Relaxed crystal structures

AgCu3Ga4Se8 (P1), relaxed in r2SCAN+rVV10:
{"group": "P1", "cell": {"a": 5.663, "b": 6.837, "c": 10.538, "alpha": 78.26, "beta": 74.39, "gamma": 65.52}, "sites": [["Ag", "1a", 0, 0, 0], ["Cu", "1a", -0.0064, 0.5024, 0.4993], ["Cu", "1a", 0.7447, 0.127, 0.38], ["Cu", "1a", 0.7445, 0.6261, 0.869], ["Ga", "1a", 0.2459, 0.3738, 0.1286], ["Ga", "1a", 0.2443, 0.8789, 0.6208], ["Ga", "1a", 0.4954, 0.2585, 0.7442], ["Ga", "1a", 0.4956, 0.7442, 0.2555], ["Se", "1a", 0.1139, 0.8117, 0.4373], ["Se", "1a", 0.1288, 0.3353, 0.9326], ["Se", "1a", 0.3636, 0.1946, 0.5604], ["Se", "1a", 0.4009, 0.6672, 0.0657], ["Se", "1a", 0.6035, 0.0616, 0.2017], ["Se", "1a", 0.6222, 0.5683, 0.6832], ["Se", "1a", 0.8603, 0.938, 0.8008], ["Se", "1a", 0.8717, 0.4343, 0.3164]]}

AgCu3In4Se8 (P1), relaxed in r2SCAN+rVV10:
{"group": "P1", "cell": {"a": 5.84, "b": 7.169, "c": 10.946, "alpha": 77.22, "beta": 74.52, "gamma": 65.97}, "sites": [["Ag", "1a", 0, 0, 0], ["Cu", "1a", -0.0021, 0.5036, 0.4969], ["Cu", "1a", 0.7472, 0.1282, 0.3806], ["Cu", "1a", 0.7499, 0.6261, 0.8655], ["In", "1a", 0.2475, 0.3754, 0.127], ["In", "1a", 0.2495, 0.8792, 0.6188], ["In", "1a", 0.4997, 0.2582, 0.7434], ["In", "1a", 0.4983, 0.7457, 0.253], ["Se", "1a", 0.0914, 0.8135, 0.4353], ["Se", "1a", 0.1059, 0.335, 0.9309], ["Se", "1a", 0.3672, 0.2082, 0.5466], ["Se", "1a", 0.4056, 0.6814, 0.0497], ["Se", "1a", 0.6312, 0.0639, 0.202], ["Se", "1a", 0.6523, 0.5679, 0.6811], ["Se", "1a", 0.8649, 0.9245, 0.8118], ["Se", "1a", 0.874, 0.4226, 0.3278]]}

AgCu3Al4Se8 (P1), relaxed in r2SCAN+rVV10:
{"group": "P1", "cell": {"a": 5.655, "b": 6.813, "c": 10.511, "alpha": 78.37, "beta": 74.37, "gamma": 65.46}, "sites": [["Ag", "1a", 0, 0, 0], ["Cu", "1a", -0.0059, 0.5018, 0.4991], ["Cu", "1a", 0.7454, 0.1267, 0.3801], ["Cu", "1a", 0.7445, 0.6255, 0.8689], ["Al", "1a", 0.2469, 0.3732, 0.1283], ["Al", "1a", 0.2441, 0.8786, 0.6209], ["Al", "1a", 0.4955, 0.258, 0.7443], ["Al", "1a", 0.4964, 0.7436, 0.2552], ["Se", "1a", 0.1202, 0.8111, 0.4372], ["Se", "1a", 0.1346, 0.3351, 0.9327], ["Se", "1a", 0.3637, 0.191, 0.5634], ["Se", "1a", 0.401, 0.6641, 0.0682], ["Se", "1a", 0.5983, 0.0612, 0.2017], ["Se", "1a", 0.6164, 0.5682, 0.683], ["Se", "1a", 0.8608, 0.9401, 0.7981], ["Se", "1a", 0.8726, 0.4367, 0.3132]]}
